Relaxed crystal structures

Na2CrO4 (Cmcm), relaxed in PBE:
{"group": "Cmcm", "cell": {"a": 5.986, "b": 9.366, "c": 7.168}, "sites": [["Na", "4a", 0, 0, 0], ["Na", "4c", 0, 0.3183, 0.25], ["Cr", "4c", 0, 0.6467, 0.25], ["O", "8f", 0, 0.2511, 0.5634], ["O", "8g", 0.226, 0.5429, 0.25]]}

CdCrO4 (Cmcm), relaxed in PBE:
{"group": "Cmcm", "cell": {"a": 5.72, "b": 8.929, "c": 7.093}, "sites": [["Cd", "4a", 0, 0, 0], ["Cr", "4c", 0, 0.3561, 0.25], ["O", "8f", 0, 0.2516, 0.0624], ["O", "8g", 0.2429, 0.4642, 0.25]]}

ZnCrO4 (Cmcm), relaxed in PBE:
{"group": "Cmcm", "cell": {"a": 5.553, "b": 8.453, "c": 6.433}, "sites": [["Zn", "4a", 0, 0, 0], ["Cr", "4c", 0, 0.3558, 0.25], ["O", "8f", 0, 0.244, 0.0451], ["O", "8g", 0.252, 0.4698, 0.25]]}

PbCrO4 (I41/amd), relaxed in PBE:
{"group": "I4_1/amd", "origin": 2, "cell": {"a": 7.707, "c": 6.591}, "sites": [["Pb", "4a", 0, 0.75, 0.125], ["Cr", "4b", 0, 0.25, 0.375], ["O", "16h", 0, 0.0791, 0.2217]]}

Na3CrO3N (Pmn21), relaxed in PBE:
{"group": "Pmn2_1", "cell": {"a": 7.038, "b": 6.185, "c": 5.657}, "sites": [["Na", "4b", 0.2462, 0.3259, 0.986], ["Na", "2a", 0.5, 0.8587, 0.969], ["Cr", "2a", 0, 0.8162, -0.0086], ["O", "4b", 0.2014, 0.6872, 0.8916], ["N", "2a", 0, 0.0654, 0.9024], ["O", "2a", 0.5, 0.1901, 0.793]]}

La2CrO6 (C2/c), relaxed in PBE:
{"group": "C2/c", "cell": {"a": 14.546, "b": 4.432, "c": 8.503, "beta": 107.35}, "sites": [["La", "8f", 0.1702, 0.4936, 0.0847], ["Cr", "4e", 0, 0.0425, 0.25], ["O", "8f", 0.2439, -0.0215, 0.1223], ["O", "8f", 0.9989, 0.2641, 0.0926], ["O", "8f", 0.0979, 0.8331, 0.2983]]}

Tl2CrO4 (P-3m1), relaxed in PBE:
{"group": "P-3m1", "cell": {"a": 6.124, "c": 8.44}, "sites": [["Tl", "1a", 0, 0, 0], ["Tl", "1b", 0, 0, 0.5], ["Tl", "2d", "1/3", "2/3", 0.7958], ["Cr", "2d", "1/3", "2/3", 0.3072], ["O", "2d", "1/3", "2/3", 0.5027], ["O", "6i", 0.1856, 0.8144, 0.2415]]}

CdCrO4 (I41/amd), relaxed in PBE:
{"group": "I4_1/amd", "origin": 2, "cell": {"a": 7.068, "c": 6.482}, "sites": [["Cd", "4a", 0, 0.75, 0.125], ["Cr", "4b", 0, 0.25, 0.375], ["O", "16h", 0, 0.0623, 0.2218]]}
